Computed properties of K2GeH6 (Fm-3m)

K2GeH6 was modelled from K2SiH6 (Fm-3m; itself a constructed crystal) by replacing Si by Ge.

Structure relaxed by HSE06 in our DFT code. Also run on that structure: RPA@r2SCAN (VASP). Relaxed separately: r2SCAN (our DFT code).

Computing times, on virtual CPUs of a shared Intel Xeon server
Method | k-points | One run
HSE06 (our DFT code) | 6×6×6 | 73 s on 2 CPUs
r2SCAN (our DFT code) | 6×6×6 | 30 s on 1 CPU
MS2 (GPAW) | 6×6×6 | not given
mBEEF (VASP) | 6×6×6 | not given
r2SCAN0 (VASP) | 3×3×3 | not given
RPA@r2SCAN (VASP) | n/a | not given
One run is the wall time to compute the 9-atom cell from scratch, at fixed geometry with those k-points, plus any analysis of its bands, orbitals and charges, which differs between methods. Semilocal runs correct the energies, forces and stresses of r2SCAN0 (VASP) for a coarse k-mesh, and a single run's time leaves them out. The RPA's time for a cell covers about twenty starts of its program, on the primitive cell and several k-meshes, which count as one run.

The RPA's numerical error is about 5 meV per atom in a crystal with a clear gap and 15 in one without, or at times three times that, so it doesn't resolve smaller differences.

The crystal is cubic (Fm-3m). Its primitive cell in POSCAR format:
K2GeH6
1.0
0 3.9626 3.9626
3.9626 0 3.9626
3.9626 3.9626 0
H Ge K
6 1 2
Direct
0.787 0.213 0.213
0.213 0.787 0.787
0.213 0.787 0.213
0.787 0.213 0.787
0.213 0.213 0.787
0.787 0.787 0.213
0 0 0
0.25 0.25 0.25
0.75 0.75 0.75

Ge has 6 H at 1.69 Å.

Property | HSE06 | r2SCAN | RPA@r2SCAN
Band gap (eV) | 1.92 | 1.36 | n/a
Formation energy (eV/atom) | −0.030 | −0.080 | −0.045
Volume per atom (Å³) | 13.83 | 13.47 | n/a
Harmonic-mean electron mass (m_e) | n/a | 0.415 | n/a
Harmonic-mean hole mass (m_e) | n/a | 0.94 | n/a

In HSE06 the gap is indirect. Local-orbital LDA in the program CP2K disagrees on the band gap, giving 0.00 eV. r2SCAN0 typically makes a semiconductor's gap 0.7 eV too wide. The hybrid r2SCAN0 in the program VASP disagrees on the band gap, giving 2.89 eV. The cohesive energies that follow leave out zero-point motion and spin-orbit coupling. Auxiliary-field quantum Monte Carlo (AFQMC, in our DFT code with VASP) gives a cohesive energy of 2.25 ± 0.05 eV/atom at the HSE06 geometry, while PBEsol gives 2.26, r2SCAN gives 2.25, Hartree-Fock gives 1.52 and the RPA on Hartree-Fock's orbitals gives 2.08.

At 0 K, HSE06 finds no imaginary vibration at the zone centre, though the machine-learned potential MACE-MPA-0 finds it unstable, with imaginary vibration in a supercell of 72 atoms (down to 43i cm⁻¹).